Relaxed structures from a DFT study of one In atom on free-standing monolayer h-BN with a single B vacancy

They can include metastable forms and reference structures, such as a clean host or a free molecule. Learned potentials proposed many of the starting structures, and made any amorphous part.

A slab (B35InN36), relaxed in r2SCAN+rVV10:
72
Lattice="14.9964 0 0 -7.4982 12.9873 0 0 0 14" pbc="T T F"
N -1.253 7.936 5.918
N 1.251 7.936 5.911
B -0.001 8.658 5.904
N -0.001 10.104 5.914
N -2.505 5.773 6.041
N -0.001 5.771 6.026
N 2.503 5.772 6.038
B -1.253 6.492 5.983
B 1.251 6.492 5.979
N -3.752 7.933 6.041
N 3.75 7.933 6.028
B -2.503 8.658 5.984
B 2.501 8.658 5.971
N -2.502 10.102 6.029
N 2.5 10.102 6.013
B -1.252 10.826 5.984
B 1.249 10.826 5.974
N -1.248 12.27 6.044
N 1.246 12.27 6.033
B 7.497 0.004 6.061
N 7.497 1.446 6.139
N 5 5.771 6.133
N 9.994 5.771 6.135
B 3.751 6.492 6.055
B 11.243 6.492 6.061
B 5.011 0.002 6.212
B 9.984 0.003 6.196
B 6.244 2.166 6.202
B 8.75 2.166 6.196
N 6.247 3.608 6.207
N 8.747 3.608 6.203
B -0.001 4.341 6.243
B 2.506 4.34 6.208
B 4.997 4.326 6.199
B 7.497 4.329 6.193
B 9.997 4.326 6.196
B 12.488 4.339 6.204
N 7.497 5.772 6.2
B 6.25 6.496 6.191
B 8.744 6.496 6.194
B 4.993 8.646 6.192
B 10.001 8.646 6.205
B -3.74 10.817 6.245
B 3.738 10.817 6.226
N 4.993 1.445 6.29
N 10.001 1.445 6.277
N -1.266 3.637 6.346
N 3.747 3.603 6.287
N 11.247 3.603 6.28
N 6.251 7.94 6.272
N 8.743 7.94 6.278
N -4.982 10.074 6.348
N 4.98 10.074 6.331
N 3.716 12.264 6.333
B 3.739 2.16 6.445
B 11.255 2.16 6.432
N 1.263 3.638 6.351
B 7.497 8.669 6.429
N -3.717 12.264 6.354
N 2.505 1.447 6.779
N 12.489 1.447 6.766
B -1.271 2.269 6.821
B 1.268 2.27 6.827
N 7.496 10.093 6.764
B -6.17 10.753 6.82
B 6.166 10.753 6.81
B -4.9 12.952 6.828
B 4.897 12.952 6.812
N -0.003 1.811 7.302
N -5.934 12.081 7.301
N 5.929 12.082 7.289
In 7.493 12.986 8.096

A slab (B35InN36), relaxed in r2SCAN+rVV10:
72
Lattice="14.9964 0 0 -7.4982 12.9873 0 0 0 14" pbc="T T F"
B 7.496 0.001 5.826
N 7.496 1.444 5.819
B 6.247 2.166 5.826
B 8.746 2.166 5.834
N 6.247 3.608 5.815
N 8.746 3.608 5.821
B 4.998 4.329 5.831
B 7.496 4.329 5.814
B 9.995 4.329 5.84
N 2.498 5.773 5.845
N 4.997 5.772 5.827
N 7.496 5.772 5.822
N 9.995 5.772 5.832
B -1.252 6.494 5.847
B 1.248 6.494 5.845
B 3.748 6.493 5.837
B 6.247 6.493 5.838
B 8.745 6.493 5.839
B 11.245 6.493 5.839
N -3.751 7.936 5.845
N -1.252 7.937 5.829
N 1.248 7.937 5.83
N 3.746 7.936 5.849
B -2.501 8.658 5.84
B -0.002 8.658 5.827
B 2.497 8.658 5.846
N -0.002 10.101 5.823
B -1.251 10.823 5.833
B 1.247 10.823 5.841
N -1.251 12.266 5.831
N 1.247 12.266 5.841
B 5 0.002 5.874
B 9.992 0.002 5.891
N 4.998 1.444 5.861
N 9.994 1.444 5.878
B 3.749 2.166 5.905
B 11.243 2.166 5.923
N 3.749 3.608 5.868
N 11.244 3.608 5.882
B -0.002 4.332 5.932
B 2.501 4.331 5.886
B 12.491 4.331 5.896
N -2.502 5.773 5.851
N -0.002 5.773 5.864
N 6.247 7.935 5.88
N 8.745 7.935 5.877
B 4.997 8.654 5.895
B 7.496 8.656 5.92
B 9.995 8.654 5.888
N -2.501 10.101 5.851
N 2.497 10.101 5.863
B -3.749 10.822 5.919
B 3.745 10.821 5.936
N -3.744 12.266 5.941
N 2.503 1.446 6.008
N 12.49 1.446 6.027
N -1.255 3.614 5.961
N 1.251 3.614 5.954
N -4.997 10.095 5.95
N 4.993 10.095 5.964
N 7.496 10.095 6.023
N 3.739 12.266 5.963
B 2.504 0.005 6.067
B 12.488 0.005 6.086
B 1.256 2.167 6.073
B 13.738 2.167 6.083
B 6.248 10.814 6.085
B 8.745 10.815 6.075
N -0.001 1.544 6.334
N -6.162 12.216 6.327
N 6.158 12.214 6.344
In 0.008 0.001 8.186
